Relaxed crystal structures

KIn2Bi3 (P-421m), relaxed in r2SCAN:
{"group": "P-42_1m", "cell": {"a": 6.688, "c": 9.118}, "sites": [["K", "2c", 0, 0.5, 0.1886], ["In", "4e", 0.1474, 0.6474, 0.8203], ["Bi", "2a", 0, 0, 0], ["Bi", "4e", 0.2428, 0.7428, 0.5102]]}

K2Au2In (Immm), relaxed in r2SCAN:
{"group": "Immm", "cell": {"a": 10.757, "b": 6.276, "c": 4.405}, "sites": [["K", "4f", 0.2043, 0.5, 0], ["In", "2a", 0, 0, 0], ["Au", "4h", 0, 0.2774, 0.5]]}

K2Pt2In (Immm), relaxed in r2SCAN:
{"group": "Immm", "cell": {"a": 10.68, "b": 5.696, "c": 4.35}, "sites": [["K", "4f", 0.2072, 0.5, 0], ["In", "2a", 0, 0, 0], ["Pt", "4h", 0, 0.2733, 0.5]]}

K2Pt2In (P4/mbm), relaxed in r2SCAN:
{"group": "P4/mbm", "cell": {"a": 6.845, "c": 5.457}, "sites": [["K", "4h", 0.1709, 0.6709, 0.5], ["In", "2a", 0, 0, 0], ["Pt", "4g", 0.3677, 0.8677, 0]]}

K3Pt4In2 (Imma), relaxed in r2SCAN:
{"group": "Imma", "cell": {"a": 5.771, "b": 17.281, "c": 7.848}, "sites": [["K", "8h", 0, 0.0734, 0.6175], ["K", "4e", 0, 0.25, 0.3845], ["In", "8h", 0, 0.1601, -0.0061], ["Pt", "4a", 0, 0, 0], ["Pt", "8g", 0.25, 0.0846, 0.25], ["Pt", "4d", 0.25, 0.25, 0.75]]}

K3Pt4In2 (C2/c), relaxed in r2SCAN:
{"group": "C2/c", "cell": {"a": 8.194, "b": 7.879, "c": 12.852, "beta": 109.04}, "sites": [["K", "8f", 0.1685, 0.3775, 0.08], ["K", "4e", 0, 0.105, 0.25], ["In", "8f", 0.8182, 0.4944, 0.1615], ["Pt", "8f", 0.0839, 0.7389, 0.1683], ["Pt", "4a", 0, 0, 0], ["Pt", "4d", 0.25, 0.25, 0.5]]}

K4Pt5In3 (Amm2), relaxed in r2SCAN:
{"group": "Amm2", "cell": {"a": 9.206, "b": 5.945, "c": 9.919}, "sites": [["K", "4c", 0.1665, 0, 0.3333], ["K", "4c", 0.318, 0, 0.6538], ["In", "4c", 0.2274, 0, -0.0108], ["In", "2b", 0.5, 0, 0.2086], ["Pt", "2a", 0, 0, 0.8145], ["Pt", "4d", 0, 0.2634, 0.0831], ["Pt", "4e", 0.5, 0.22, 0.9236]]}

K2Pt2In (C2/c), relaxed in r2SCAN:
{"group": "C2/c", "cell": {"a": 10.239, "b": 6.717, "c": 7.94, "beta": 99.58}, "sites": [["K", "8f", 0.3572, 0.1256, 0.3686], ["In", "4e", 0, 0.0606, 0.25], ["Pt", "8f", 0.1432, 0.1501, 0.0077]]}

K2Pt2In (C2/m), relaxed in r2SCAN:
{"group": "C2/m", "cell": {"a": 9.083, "b": 5.563, "c": 5.902, "beta": 115.28}, "sites": [["K", "4i", 0.624, 0, 0.381], ["In", "2a", 0, 0, 0], ["Pt", "4e", 0.25, 0.25, 0]]}
